Relaxed crystal structures

TiN (P63/mmc), relaxed in PBE:
{"group": "P6_3/mmc", "cell": {"a": 2.973, "c": 5.186}, "sites": [["Ti", "2a", 0, 0, 0], ["N", "2c", "1/3", "2/3", 0.25]]}

Ti7N8 (Fm-3m), relaxed in PBE:
{"group": "Fm-3m", "cell": {"a": 8.43}, "sites": [["Ti", "4a", 0, 0, 0], ["Ti", "24d", 0, 0.25, 0.25], ["N", "8c", 0.25, 0.25, 0.25], ["N", "24e", 0.2435, 0, 0]]}

TiN (Pm-3m), relaxed in PBE:
{"group": "Pm-3m", "cell": {"a": 2.636}, "sites": [["Ti", "1a", 0, 0, 0], ["N", "1b", 0.5, 0.5, 0.5]]}
